Relaxed point defects in TiNbC2 (R-3m)

Each is one defect in a periodic cell, named by the atoms that it adds and removes. Nearby atoms may have rearranged, and its site needn't be the most stable one. Unless it was free, the lattice is the bulk crystal's, which may come from another functional.

Sn in place of one Ti atom (C30Nb15SnTi14), relaxed in r2SCAN:
60
Lattice="4.6795 -6.304 -5.0814 3.1197 -7.2046 5.0814 -7.7992 -0.9006 -5.0814" pbc="T T T"
Nb -1.55 -8.11 -7.585
Nb -3.118 -5.382 -7.583
C -1.557 -9.908 -6.324
C -3.12 -7.205 -6.318
C 0.003 -7.207 -6.32
C -4.684 -4.501 -6.322
Ti 1.573 -11.68 -5.077
Ti 0.002 -9.004 -5.076
Ti -4.675 -6.307 -5.083
Ti -1.557 -6.301 -5.073
Ti 1.528 -6.303 -5.081
Ti -6.223 -3.626 -5.081
Ti -3.114 -3.602 -5.082
C 1.598 -13.486 -3.803
C 0.008 -10.815 -3.845
C 3.119 -10.807 -3.839
C -1.556 -8.106 -3.844
C 1.564 -8.106 -3.839
C 4.676 -8.148 -3.8
C -3.121 -5.402 -3.844
C 0.002 -5.407 -3.839
C 3.087 -5.385 -3.799
C -4.692 -2.695 -3.849
C -1.563 -2.702 -3.845
Nb -1.54 -9.913 -2.555
Nb -3.096 -7.196 -2.572
Nb -4.67 -4.486 -2.558
Nb -3.132 -1.815 -2.56
Nb 3.132 -12.594 -2.522
Nb 1.555 -9.903 -2.535
Nb 4.67 -9.923 -2.523
Nb 0 -7.205 -2.541
Nb 3.096 -7.213 -2.509
Nb -1.555 -4.507 -2.546
Nb 1.54 -4.497 -2.526
C -3.087 -9.024 -1.282
C -4.676 -6.261 -1.282
C -1.598 -0.924 -1.278
C 1.563 -11.707 -1.236
C 4.692 -11.714 -1.232
C -0.002 -9.002 -1.242
C 3.121 -9.007 -1.237
C -1.564 -6.303 -1.243
C 1.556 -6.303 -1.238
C -3.119 -3.603 -1.242
C -0.008 -3.594 -1.236
Ti 3.114 -10.808 0
Ti 6.223 -10.783 0
Ti -1.528 -8.107 -0.001
Ti 1.557 -8.108 -0.008
Ti 4.675 -8.102 0.002
Ti -0.002 -5.405 -0.005
Ti -1.573 -2.729 -0.004
Sn 0 0 0
C 4.684 -9.908 1.24
C -0.003 -7.202 1.239
C 3.12 -7.204 1.237
C 1.557 -4.501 1.242
Nb 3.118 -9.027 2.501
Nb 1.55 -6.3 2.503

Sn in place of one Nb atom (C30Nb14SnTi15), relaxed in r2SCAN:
60
Lattice="4.6795 -6.304 -5.0814 3.1197 -7.2046 5.0814 -7.7992 -0.9006 -5.0814" pbc="T T T"
Nb -1.567 -8.101 -7.621
Nb -3.113 -5.408 -7.623
C -1.56 -9.905 -6.322
C -3.12 -7.203 -6.312
C 0 -7.204 -6.324
C -4.679 -4.504 -6.323
Ti 1.561 -11.697 -5.069
Ti 0.021 -9.015 -5.097
Ti 3.12 -9.003 -5.078
Ti -1.547 -6.298 -5.091
Ti 1.56 -6.304 -5.081
Ti 4.667 -6.311 -5.072
Ti -3.115 -3.583 -5.097
C 1.56 -13.51 -3.851
C -1.527 -8.122 -3.858
C -3.117 -5.365 -3.857
C 0 -10.808 -3.841
C 3.121 -10.808 -3.841
C 1.562 -8.105 -3.843
C 4.681 -8.106 -3.841
C 0 -5.404 -3.84
C 3.12 -5.404 -3.839
C -4.68 -2.7 -3.84
C -1.563 -2.7 -3.841
Nb 3.118 -12.607 -2.541
Nb -1.546 -9.919 -2.539
Nb 1.566 -9.908 -2.543
Nb 4.673 -9.905 -2.538
Sn -3.12 -7.205 -2.541
Nb 0.021 -7.208 -2.543
Nb 3.121 -7.206 -2.54
Nb -4.694 -4.49 -2.542
Nb -1.555 -4.484 -2.537
Nb 1.561 -4.506 -2.541
Nb -3.121 -1.798 -2.54
C 1.558 -11.707 -1.24
C 4.677 -11.708 -1.238
C -3.122 -9.044 -1.225
C -0.003 -9.004 -1.243
C 3.118 -9.005 -1.24
C -4.712 -6.287 -1.224
C -1.527 -6.285 -1.226
C 1.562 -6.302 -1.241
C -3.118 -3.604 -1.243
C 0.003 -3.604 -1.241
C -1.56 -0.9 -1.241
Ti 3.12 -10.809 -0.004
Ti 6.218 -10.798 0.016
Ti -1.557 -8.106 0.01
Ti 1.544 -8.117 -0.016
Ti 4.678 -8.115 -0.012
Ti 0.016 -5.391 0.016
Ti 3.116 -5.402 -0.01
Ti 1.555 -2.721 0.016
C 4.678 -9.905 1.243
C -0.002 -7.207 1.241
C 3.087 -7.224 1.226
C 1.563 -4.505 1.243
Nb 3.114 -9.024 2.537
Nb 1.539 -6.301 2.543

Sn in place of one C atom (C29Nb15SnTi15), relaxed in r2SCAN:
60
Lattice="4.6795 -6.304 -5.0814 3.1197 -7.2046 5.0814 -7.7992 -0.9006 -5.0814" pbc="T T T"
Nb -1.426 -8.173 -7.768
Nb -3.108 -5.253 -7.778
C -1.563 -9.924 -6.325
C 0.019 -7.193 -6.332
C -4.683 -4.489 -6.308
Sn -3.124 -7.199 -6.121
Ti -0.002 -9.003 -5.084
Ti 1.601 -6.297 -5.122
Ti -3.115 -3.604 -5.077
Ti -1.287 -6.157 -4.952
C 1.567 -13.505 -3.867
C 0.001 -10.766 -3.884
C 1.525 -8.124 -3.883
C 4.674 -8.105 -3.86
C 3.125 -5.406 -3.86
C -4.637 -2.717 -3.881
C 3.112 -10.807 -3.848
C -1.552 -8.109 -3.841
C -3.113 -5.395 -3.841
C 0.067 -5.367 -3.788
C -1.558 -2.704 -3.836
Nb 2.992 -7.288 -2.69
Nb 3.129 -12.608 -2.551
Nb -3.118 -7.206 -2.572
Nb -1.556 -9.901 -2.512
Nb 1.573 -9.915 -2.529
Nb 4.663 -9.906 -2.537
Nb -0.008 -7.208 -2.504
Nb -4.672 -4.502 -2.518
Nb -1.567 -4.49 -2.518
Nb 1.568 -4.508 -2.515
Nb -3.108 -1.794 -2.542
C 4.685 -11.713 -1.25
C -3.121 -8.997 -1.256
C -4.673 -6.308 -1.261
C -1.557 -0.901 -1.252
C 1.582 -11.702 -1.243
C 0.002 -9.007 -1.241
C 3.107 -9.018 -1.228
C -1.569 -6.307 -1.248
C 1.54 -6.308 -1.221
C -3.121 -3.602 -1.248
C -0.013 -3.595 -1.24
Ti 3.117 -10.806 -0.007
Ti 6.249 -10.842 -0.033
Ti -1.548 -8.089 -0.017
Ti 1.555 -8.103 0.004
Ti -3.099 -5.402 -0.027
Ti -0.049 -5.404 0.004
Ti -1.559 -2.72 -0.028
Ti 1.526 -2.675 -0.025
Ti 4.681 -8.408 0.134
Ti 2.846 -5.252 0.134
C -0.002 -7.209 1.237
C 3.108 -7.212 1.245
C 4.682 -9.983 1.29
C 1.483 -4.463 1.286
Nb 1.548 -6.316 2.542
Nb 3.095 -9.005 2.555
Ti 3.122 -7.202 5.06

Ge in place of one Ti atom (C30GeNb15Ti14), relaxed in r2SCAN:
60
Lattice="4.6795 -6.304 -5.0814 3.1197 -7.2046 5.0814 -7.7992 -0.9006 -5.0814" pbc="T T T"
Nb -1.559 -8.105 -7.596
Nb -3.12 -5.394 -7.597
C -1.557 -9.912 -6.326
C -3.12 -7.205 -6.321
C 0.007 -7.204 -6.323
C -4.686 -4.498 -6.324
Ti 1.564 -11.691 -5.077
Ti 0.003 -9.003 -5.084
Ti -4.676 -6.304 -5.082
Ti -1.557 -6.303 -5.073
Ti 1.544 -6.303 -5.081
Ti -6.23 -3.613 -5.079
Ti -3.116 -3.604 -5.086
C 1.543 -13.517 -3.841
C 0 -10.814 -3.841
C 3.119 -10.806 -3.841
C -1.557 -8.107 -3.84
C 1.568 -8.103 -3.842
C 4.678 -8.087 -3.839
C -3.121 -5.402 -3.84
C 0.006 -5.406 -3.838
C 3.14 -5.415 -3.84
C -4.685 -2.698 -3.837
C -1.563 -2.702 -3.842
Nb -1.544 -9.915 -2.556
Nb -3.107 -7.201 -2.559
Nb -4.675 -4.488 -2.555
Nb -3.131 -1.811 -2.557
Nb 3.131 -12.599 -2.524
Nb 1.559 -9.904 -2.539
Nb 4.675 -9.921 -2.527
Nb 0 -7.205 -2.541
Nb 3.107 -7.209 -2.522
Nb -1.559 -4.506 -2.543
Nb 1.544 -4.494 -2.525
C 1.563 -11.708 -1.239
C 4.685 -11.711 -1.244
C -3.14 -8.994 -1.241
C -0.006 -9.003 -1.243
C 3.121 -9.007 -1.241
C -4.678 -6.322 -1.243
C -1.568 -6.306 -1.24
C 1.557 -6.302 -1.241
C -3.119 -3.603 -1.241
C 0 -3.596 -1.24
C -1.543 -0.892 -1.241
Ti 3.116 -10.805 0.005
Ti 6.23 -10.796 -0.002
Ti -1.544 -8.106 0
Ti 1.557 -8.107 -0.008
Ti 4.676 -8.105 0
Ti -0.003 -5.406 0.002
Ti -1.564 -2.718 -0.005
Ge 0 0 0
C 4.686 -9.911 1.243
C -0.007 -7.205 1.242
C 3.12 -7.204 1.239
C 1.557 -4.497 1.244
Nb 3.12 -9.015 2.515
Nb 1.559 -6.304 2.514

Ge in place of one Nb atom (C30GeNb14Ti15), relaxed in r2SCAN:
60
Lattice="4.6795 -6.304 -5.0814 3.1197 -7.2046 5.0814 -7.7992 -0.9006 -5.0814" pbc="T T T"
Nb -1.563 -8.105 -7.623
Nb -3.116 -5.403 -7.622
C -1.559 -9.906 -6.317
C -3.119 -7.203 -6.309
C -0.002 -7.206 -6.322
C -4.678 -4.503 -6.318
Ti 0.021 -9.02 -5.1
Ti -4.675 -6.307 -5.078
Ti -1.556 -6.3 -5.079
Ti 1.56 -6.304 -5.081
Ti -3.121 -3.581 -5.096
C 1.559 -13.51 -3.853
C -0.001 -10.808 -3.846
C 3.122 -10.811 -3.843
C -1.579 -8.092 -3.811
C 1.559 -8.106 -3.844
C 4.683 -8.103 -3.842
C -3.118 -5.423 -3.811
C -0.005 -5.406 -3.839
C 3.121 -5.402 -3.841
C -4.681 -2.702 -3.844
C -1.564 -2.7 -3.843
Nb 3.124 -12.609 -2.545
Nb -1.555 -9.905 -2.538
Nb 1.563 -9.908 -2.548
Nb 4.676 -9.905 -2.533
Ge -3.12 -7.205 -2.541
Nb 0.002 -7.205 -2.543
Nb 3.116 -7.203 -2.536
Nb -4.685 -4.505 -2.543
Nb -1.561 -4.492 -2.537
Nb 1.558 -4.505 -2.533
Nb -3.117 -1.799 -2.548
C -3.121 -8.986 -1.27
C -4.66 -6.317 -1.271
C -1.58 -6.314 -1.272
C 1.556 -11.71 -1.24
C 4.68 -11.707 -1.238
C -0.002 -9.005 -1.237
C 3.117 -9.002 -1.239
C 1.561 -6.304 -1.237
C -3.122 -3.606 -1.24
C 0.004 -3.604 -1.239
C -1.554 -0.898 -1.243
Ti 3.116 -10.808 0
Ti 6.218 -10.793 0.018
Ti -1.564 -8.103 -0.004
Ti 1.539 -8.116 -0.016
Ti 4.677 -8.106 0
Ti -3.117 -5.403 0
Ti 0.021 -5.393 0.016
Ti -1.556 -2.701 0
Ti 1.561 -2.723 0.015
Ti -0.004 -0.004 -0.002
C 4.682 -9.903 1.24
C -0.001 -7.205 1.237
C 1.561 -4.504 1.237
C 3.139 -7.194 1.272
Nb 3.121 -9.017 2.537
Nb 1.558 -6.303 2.543

Ge in place of one C atom (C29GeNb15Ti15), relaxed in r2SCAN:
60
Lattice="4.6795 -6.304 -5.0814 3.1197 -7.2046 5.0814 -7.7992 -0.9006 -5.0814" pbc="T T T"
Nb -1.457 -8.159 -7.724
Nb -3.113 -5.29 -7.729
C -1.562 -9.92 -6.326
C 0.014 -7.196 -6.33
C -4.682 -4.492 -6.317
Ge -3.12 -7.204 -6.22
Ti 0 -9.005 -5.082
Ti 1.579 -6.3 -5.108
Ti -3.116 -3.601 -5.077
Ti -1.393 -6.208 -4.986
C 1.566 -13.505 -3.859
C 0 -10.778 -3.869
C 1.534 -8.118 -3.869
C 4.677 -8.108 -3.855
C 3.12 -5.403 -3.854
C -4.649 -2.714 -3.869
C 3.117 -10.808 -3.844
C -1.555 -8.108 -3.833
C -3.115 -5.395 -3.832
C 0.036 -5.382 -3.811
C -1.558 -2.703 -3.838
Nb 3.023 -7.266 -2.645
Nb -3.119 -7.205 -2.553
Nb 3.128 -12.609 -2.548
Nb -1.56 -9.899 -2.52
Nb 1.569 -9.911 -2.533
Nb 4.675 -9.91 -2.542
Nb -0.01 -7.205 -2.515
Nb -4.67 -4.505 -2.524
Nb -1.567 -4.492 -2.522
Nb 1.558 -4.502 -2.529
Nb -3.108 -1.798 -2.539
C -4.677 -6.308 -1.251
C 1.575 -11.701 -1.245
C 4.681 -11.71 -1.247
C -3.122 -9 -1.247
C 0.001 -9.006 -1.24
C 3.11 -9.016 -1.235
C -1.565 -6.305 -1.243
C 1.545 -6.307 -1.232
C -3.12 -3.602 -1.243
C -0.006 -3.599 -1.239
C -1.559 -0.9 -1.245
Ti 3.115 -10.805 -0.006
Ti 6.241 -10.823 -0.02
Ti -1.551 -8.094 -0.01
Ti 1.555 -8.104 0.003
Ti -3.104 -5.402 -0.016
Ti -0.025 -5.405 0
Ti -1.556 -2.715 -0.019
Ti 1.543 -2.692 -0.017
Ti 4.676 -8.296 0.096
Ti 2.95 -5.309 0.094
C 0.001 -7.207 1.239
C 4.679 -9.949 1.269
C 3.111 -7.211 1.252
C 1.519 -4.482 1.267
Nb 1.552 -6.313 2.543
Nb 3.102 -9.005 2.552
Ti 3.121 -7.204 5.068

Ag in place of one Ti atom (AgC30Nb15Ti14), relaxed in r2SCAN:
60
Lattice="4.6795 -6.304 -5.0814 3.1197 -7.2046 5.0814 -7.7992 -0.9006 -5.0814" pbc="T T T"
Nb -1.581 -8.092 -7.64
Nb -3.112 -5.422 -7.639
C -1.56 -9.904 -6.326
C -3.123 -7.205 -6.323
C -0.004 -7.206 -6.321
C -4.68 -4.503 -6.328
Ti -1.544 -11.725 -5.079
Ti 0.01 -9.005 -5.106
Ti 3.119 -9 -5.081
Ti -4.675 -6.308 -5.082
Ti -1.564 -6.306 -5.079
Ti 1.572 -6.312 -5.064
Ti -3.12 -3.604 -5.11
C 0.016 -10.819 -3.854
C -3.122 -5.401 -3.851
C -4.697 -2.691 -3.868
C 1.646 -13.452 -3.768
C 3.125 -10.811 -3.831
C 4.669 -8.203 -3.766
C -1.551 -8.106 -3.846
C 1.565 -8.104 -3.84
C -0.008 -5.403 -3.825
C 3.031 -5.358 -3.758
C -1.565 -2.701 -3.846
Nb -1.526 -9.928 -2.59
Nb 1.579 -9.913 -2.55
Nb 3.13 -7.203 -2.552
Nb -4.691 -4.471 -2.59
Nb -3.155 -1.805 -2.592
Nb 3.155 -12.604 -2.489
Nb 4.691 -9.939 -2.491
Nb -3.13 -7.206 -2.529
Nb 0 -7.205 -2.541
Nb -1.579 -4.497 -2.531
Nb 1.526 -4.481 -2.492
C -3.031 -9.052 -1.323
C 0.008 -9.006 -1.256
C -4.669 -6.206 -1.315
C -3.125 -3.599 -1.25
C -1.646 -0.957 -1.313
C 1.565 -11.708 -1.235
C 4.697 -11.719 -1.213
C 3.122 -9.009 -1.231
C -1.565 -6.305 -1.241
C 1.551 -6.303 -1.235
C -0.016 -3.59 -1.228
Ti 3.12 -10.805 0.028
Ti -1.572 -8.097 -0.017
Ti 1.564 -8.103 -0.002
Ti 4.675 -8.101 0
Ti -3.119 -5.409 -0.001
Ti -0.01 -5.405 0.025
Ti 1.544 -2.684 -0.003
Ag 0 0 0
C 4.68 -9.906 1.247
C 0.004 -7.204 1.24
C 3.123 -7.204 1.242
C 1.56 -4.505 1.244
Nb 3.112 -8.987 2.558
Nb 1.581 -6.317 2.559

Ag in place of one Nb atom (AgC30Nb14Ti15), relaxed in r2SCAN:
60
Lattice="4.6795 -6.304 -5.0814 3.1197 -7.2046 5.0814 -7.7992 -0.9006 -5.0814" pbc="T T T"
Nb -1.557 -8.109 -7.621
Nb -3.122 -5.4 -7.623
C -1.56 -9.906 -6.327
C -3.118 -7.204 -6.31
C 0.01 -7.206 -6.335
C -4.68 -4.503 -6.329
Ti -3.126 -8.987 -5.063
Ti 0.035 -9.027 -5.113
Ti -4.657 -6.315 -5.059
Ti -1.57 -6.306 -5.07
Ti 1.56 -6.304 -5.081
Ti -3.13 -3.571 -5.111
C 1.558 -13.509 -3.853
C -1.476 -8.15 -3.904
C -3.115 -5.311 -3.899
C 0 -10.807 -3.835
C 3.127 -10.807 -3.828
C 1.569 -8.107 -3.844
C 4.682 -8.109 -3.825
C -0.006 -5.404 -3.845
C 3.11 -5.402 -3.828
C -4.679 -2.701 -3.834
C -1.565 -2.7 -3.846
Nb 1.551 -9.903 -2.562
Nb -0.044 -7.196 -2.556
Nb -3.104 -1.806 -2.559
Nb 3.125 -12.612 -2.546
Nb -1.59 -9.87 -2.547
Nb 4.688 -9.91 -2.519
Ag -3.12 -7.205 -2.541
Nb 3.114 -7.201 -2.535
Nb -4.65 -4.539 -2.535
Nb -1.573 -4.529 -2.544
Nb 1.544 -4.498 -2.523
C 1.558 -11.703 -1.256
C -0.014 -8.996 -1.254
C 3.112 -9.006 -1.253
C 4.671 -11.706 -1.237
C -3.124 -9.098 -1.182
C -4.764 -6.259 -1.178
C -1.478 -6.255 -1.188
C 1.561 -6.304 -1.249
C -3.111 -3.613 -1.243
C 0.005 -3.604 -1.236
C -1.554 -0.9 -1.236
Ti 3.103 -10.802 0.009
Ti 6.205 -10.785 0.032
Ti -4.67 -8.104 -0.012
Ti -1.583 -8.095 -0.023
Ti 1.526 -8.111 -0.031
Ti -3.114 -5.423 -0.018
Ti 0.034 -5.397 0.031
Ti -1.543 -2.706 -0.009
Ti 1.57 -2.733 0.029
C 4.671 -9.896 1.243
C 3.038 -7.253 1.188
C -0.001 -7.205 1.249
C 1.574 -4.512 1.254
Nb 3.133 -8.98 2.544
Nb 1.603 -6.313 2.556

Ag in place of one C atom (AgC29Nb15Ti15), relaxed in r2SCAN:
60
Lattice="4.6795 -6.304 -5.0814 3.1197 -7.2046 5.0814 -7.7992 -0.9006 -5.0814" pbc="T T T"
Nb -1.403 -8.186 -7.774
Nb -3.116 -5.232 -7.776
C -1.567 -9.908 -6.328
C 0 -7.198 -6.334
C -4.675 -4.503 -6.315
Ag -3.122 -7.203 -6.133
Ti -0.016 -8.999 -5.085
Ti 1.591 -6.293 -5.129
Ti -3.117 -3.617 -5.083
Ti -1.323 -6.171 -4.938
C 1.56 -13.51 -3.854
C 0 -10.78 -3.874
C -1.56 -8.103 -3.855
C 1.539 -8.117 -3.875
C -3.112 -5.405 -3.852
C -4.649 -2.712 -3.872
C 3.115 -10.809 -3.84
C 4.676 -8.096 -3.845
C 0.048 -5.376 -3.804
C 3.129 -5.409 -3.847
C -1.557 -2.703 -3.837
Nb 2.976 -7.293 -2.699
Nb -3.119 -7.206 -2.598
Nb 3.102 -12.621 -2.538
Nb -1.562 -9.886 -2.505
Nb 1.572 -9.913 -2.525
Nb 4.672 -9.891 -2.532
Nb -0.021 -7.209 -2.495
Nb -4.658 -4.513 -2.507
Nb -1.563 -4.487 -2.506
Nb 1.579 -4.513 -2.522
Nb -3.091 -1.797 -2.544
C -3.122 -9.002 -1.253
C -4.677 -6.305 -1.255
C -1.561 -0.9 -1.25
C 1.571 -11.712 -1.245
C 4.685 -11.712 -1.247
C -0.002 -9.004 -1.239
C 3.114 -9.005 -1.232
C -1.564 -6.305 -1.239
C 1.558 -6.307 -1.227
C -3.117 -3.605 -1.244
C -0.01 -3.596 -1.236
Ti 3.113 -10.803 -0.006
Ti 6.242 -10.837 -0.036
Ti -4.674 -8.101 -0.004
Ti -1.543 -8.084 -0.021
Ti 1.577 -8.091 -0.009
Ti -3.093 -5.406 -0.029
Ti -0.042 -5.405 0.006
Ti -1.559 -2.724 -0.036
Ti 1.528 -2.687 -0.034
Ti 4.682 -8.377 0.139
Ti 2.874 -5.268 0.134
C -0.001 -7.206 1.241
C 3.117 -7.206 1.234
C 4.68 -9.964 1.273
C 1.502 -4.476 1.27
Nb 1.543 -6.318 2.549
Nb 3.092 -9.003 2.559

Hf in place of one Ti atom (C30HfNb15Ti14), relaxed in r2SCAN:
60
Lattice="4.6795 -6.304 -5.0814 3.1197 -7.2046 5.0814 -7.7992 -0.9006 -5.0814" pbc="T T T"
Nb -1.551 -8.11 -7.602
Nb -3.119 -5.391 -7.601
C -1.559 -9.906 -6.32
C -3.12 -7.205 -6.316
C 0 -7.205 -6.32
C -4.681 -4.503 -6.321
Ti -1.568 -11.692 -5.081
Ti 0.001 -9.006 -5.078
Ti -1.558 -6.302 -5.079
Ti 1.541 -6.304 -5.081
Ti -3.118 -3.601 -5.08
C 1.593 -13.489 -3.811
C 0.008 -10.807 -3.841
C 3.12 -10.807 -3.838
C -1.557 -8.106 -3.843
C 1.557 -8.108 -3.836
C 4.678 -8.143 -3.809
C -3.119 -5.402 -3.844
C -0.001 -5.405 -3.839
C 3.089 -5.386 -3.808
C -4.682 -2.7 -3.847
C -1.562 -2.703 -3.844
Nb -3.108 -7.199 -2.56
Nb 3.124 -12.603 -2.534
Nb -1.553 -9.908 -2.546
Nb 1.558 -9.905 -2.537
Nb 4.676 -9.912 -2.534
Nb 0 -7.205 -2.541
Nb 3.108 -7.21 -2.521
Nb -4.676 -4.497 -2.548
Nb -1.558 -4.504 -2.544
Nb 1.553 -4.502 -2.536
Nb -3.124 -1.806 -2.548
C -3.089 -9.023 -1.273
C -4.678 -6.266 -1.272
C -1.593 -0.92 -1.27
C 1.562 -11.706 -1.237
C 4.682 -11.709 -1.234
C 0.001 -9.005 -1.243
C 3.119 -9.007 -1.237
C -1.557 -6.301 -1.246
C 1.557 -6.303 -1.238
C -3.12 -3.602 -1.243
C -0.008 -3.602 -1.24
Ti 3.118 -10.808 -0.001
Ti -1.541 -8.105 -0.001
Ti 1.558 -8.107 -0.003
Ti 4.679 -8.105 0.001
Ti -3.11 -5.388 0
Ti -0.001 -5.403 -0.004
Ti 3.12 -5.403 -0.001
Ti -1.57 -2.717 0
Ti 1.568 -2.717 -0.001
Hf 0 0 0
C 4.681 -9.906 1.24
C 0 -7.204 1.238
C 3.12 -7.205 1.234
C 1.559 -4.503 1.239
Nb 3.119 -9.018 2.52
Nb 1.551 -6.299 2.52

Hf in place of one Nb atom (C30HfNb14Ti15), relaxed in r2SCAN:
60
Lattice="4.6795 -6.304 -5.0814 3.1197 -7.2046 5.0814 -7.7992 -0.9006 -5.0814" pbc="T T T"
Nb -1.561 -8.103 -7.622
Nb -3.118 -5.406 -7.622
C -1.561 -9.906 -6.322
C -3.12 -7.204 -6.326
C 0 -7.204 -6.324
C -4.68 -4.503 -6.323
Ti 1.56 -11.703 -5.077
Ti 0.009 -9.01 -5.089
Ti -1.555 -6.301 -5.086
Ti 1.56 -6.304 -5.081
Ti 4.675 -6.307 -5.077
Ti -3.119 -3.594 -5.089
C -1.539 -8.117 -3.851
C -3.118 -5.38 -3.851
C 1.56 -13.509 -3.837
C 0.001 -10.808 -3.841
C 3.121 -10.807 -3.839
C 1.562 -8.105 -3.841
C 4.68 -8.106 -3.839
C 0.005 -5.401 -3.842
C 3.119 -5.404 -3.839
C -4.679 -2.701 -3.84
C -1.561 -2.701 -3.842
Nb 3.118 -12.608 -2.542
Nb -1.555 -9.911 -2.54
Nb 1.561 -9.907 -2.542
Nb 4.678 -9.905 -2.539
Hf -3.12 -7.205 -2.541
Nb 0.006 -7.206 -2.54
Nb 3.121 -7.204 -2.54
Nb -4.685 -4.498 -2.542
Nb -1.559 -4.497 -2.539
Nb 1.559 -4.503 -2.539
Nb -3.119 -1.801 -2.543
C 1.56 -11.706 -1.242
C 4.678 -11.707 -1.24
C -3.121 -9.029 -1.231
C 0.002 -9.007 -1.243
C 3.118 -9.006 -1.242
C -4.7 -6.293 -1.23
C -1.54 -6.292 -1.231
C 1.56 -6.303 -1.241
C -3.117 -3.598 -1.242
C 0.002 -3.603 -1.239
C -1.565 -0.903 -1.24
Ti 3.118 -10.807 0
Ti 6.23 -10.803 0.007
Ti -1.557 -8.107 0.003
Ti 1.552 -8.109 -0.007
Ti 4.679 -8.109 -0.004
Ti 0.008 -5.399 0.007
Ti 3.117 -5.402 -0.003
Ti -1.558 -2.702 0
Ti 1.559 -2.71 0.007
C 4.677 -9.91 1.242
C 0 -7.205 1.241
C 3.099 -7.217 1.231
C 1.558 -4.502 1.243
Nb 3.119 -9.011 2.539
Nb 1.554 -6.303 2.54

Hf in place of one C atom (C29HfNb15Ti15), relaxed in r2SCAN:
60
Lattice="4.6795 -6.304 -5.0814 3.1197 -7.2046 5.0814 -7.7992 -0.9006 -5.0814" pbc="T T T"
Nb -1.513 -8.108 -7.658
Nb -3.097 -5.358 -7.687
C -1.522 -9.96 -6.337
C 0.051 -7.205 -6.345
C -4.709 -4.439 -6.326
Hf -3.272 -7.22 -5.502
Ti 0.014 -9.005 -5.108
Ti 1.64 -6.305 -5.132
Ti -3.111 -3.615 -5.103
Ti -1.183 -6.134 -5.029
C 1.566 -13.508 -3.859
C 3.102 -10.804 -3.857
C -1.598 -8.088 -3.941
C 1.569 -8.11 -3.864
C 4.666 -8.093 -3.855
C -3.121 -5.464 -3.95
C 3.14 -5.418 -3.854
C -1.556 -2.701 -3.858
C 0.015 -10.827 -3.843
C 0.086 -5.367 -3.804
C -4.689 -2.684 -3.842
Nb 3.059 -7.254 -2.671
Nb 3.132 -12.61 -2.563
Nb -3.116 -1.797 -2.58
Nb -1.539 -9.916 -2.518
Nb 1.572 -9.918 -2.55
Nb 4.666 -9.914 -2.544
Nb -3.11 -7.211 -2.522
Nb 0.007 -7.207 -2.531
Nb -4.685 -4.481 -2.531
Nb -1.565 -4.493 -2.548
Nb 1.548 -4.501 -2.541
C 1.589 -11.694 -1.251
C 4.703 -11.721 -1.259
C -3.122 -8.992 -1.257
C 0.003 -9.004 -1.257
C -4.664 -6.314 -1.261
C -1.57 -6.304 -1.258
C -3.12 -3.609 -1.267
C -0.03 -3.588 -1.257
C -1.544 -0.899 -1.276
C 3.123 -9.003 -1.237
C 1.526 -6.3 -1.242
Ti 6.29 -10.886 -0.023
Ti 3.119 -10.802 -0.022
Ti -4.667 -8.103 -0.006
Ti -1.558 -8.093 -0.006
Ti 1.579 -8.084 -0.023
Ti -3.111 -5.41 -0.018
Ti -0.09 -5.409 -0.013
Ti -1.566 -2.714 -0.045
Ti 1.506 -2.616 -0.016
Ti 4.766 -8.551 0.076
Ti 2.701 -5.116 0.067
C 0 -7.205 1.22
C 3.154 -7.185 1.171
C 4.701 -10.019 1.294
C 1.437 -4.424 1.293
Nb 3.1 -9.006 2.538
Nb 1.54 -6.307 2.532

Cr in place of one Ti atom (C30CrNb15Ti14, net moment 2.2 μB), relaxed in r2SCAN:
60
Lattice="4.6795 -6.304 -5.0814 3.1197 -7.2046 5.0814 -7.7992 -0.9006 -5.0814" pbc="T T T"
Nb -1.571 -8.099 -7.633
Nb -3.118 -5.414 -7.635
C -1.561 -9.905 -6.326
C -3.121 -7.205 -6.325
C -0.001 -7.205 -6.324
C -4.679 -4.503 -6.327
Ti 1.552 -11.714 -5.078
Ti 0.004 -9.006 -5.088
Ti -4.675 -6.309 -5.081
Ti -1.563 -6.305 -5.085
Ti 1.568 -6.304 -5.082
Ti -6.241 -3.593 -5.078
Ti -3.119 -3.602 -5.088
C 1.554 -13.511 -3.848
C -0.004 -10.807 -3.841
C 3.12 -10.808 -3.841
C -1.561 -8.104 -3.836
C 1.561 -8.104 -3.842
C 4.68 -8.099 -3.849
C -3.12 -5.407 -3.837
C 0.001 -5.404 -3.837
C 3.125 -5.408 -3.848
C -4.677 -2.703 -3.84
C -1.557 -2.7 -3.838
Nb -1.551 -9.915 -2.553
Nb 3.126 -7.202 -2.557
Nb -4.683 -4.494 -2.55
Nb -3.131 -1.802 -2.55
Nb 3.131 -12.607 -2.531
Nb 1.568 -9.908 -2.545
Nb 4.683 -9.916 -2.531
Nb -3.126 -7.207 -2.525
Nb 0 -7.205 -2.541
Nb -1.568 -4.501 -2.536
Nb 1.551 -4.494 -2.529
C 1.557 -11.709 -1.243
C 4.677 -11.706 -1.242
C -3.125 -9.002 -1.233
C -0.001 -9.006 -1.245
C 3.12 -9.002 -1.245
C -4.68 -6.311 -1.233
C -1.561 -6.305 -1.239
C 1.561 -6.305 -1.246
C -3.12 -3.602 -1.24
C 0.004 -3.603 -1.241
C -1.554 -0.898 -1.233
Ti 3.119 -10.807 0.006
Ti 6.241 -10.816 -0.003
Ti -1.568 -8.106 0
Ti 1.563 -8.104 0.003
Ti 4.675 -8.1 0
Ti -0.004 -5.404 0.007
Ti -1.552 -2.696 -0.003
Cr 0 0 0
C 4.679 -9.906 1.246
C 0.001 -7.205 1.243
C 3.121 -7.205 1.244
C 1.561 -4.504 1.245
Nb 3.118 -8.996 2.554
Nb 1.571 -6.31 2.551
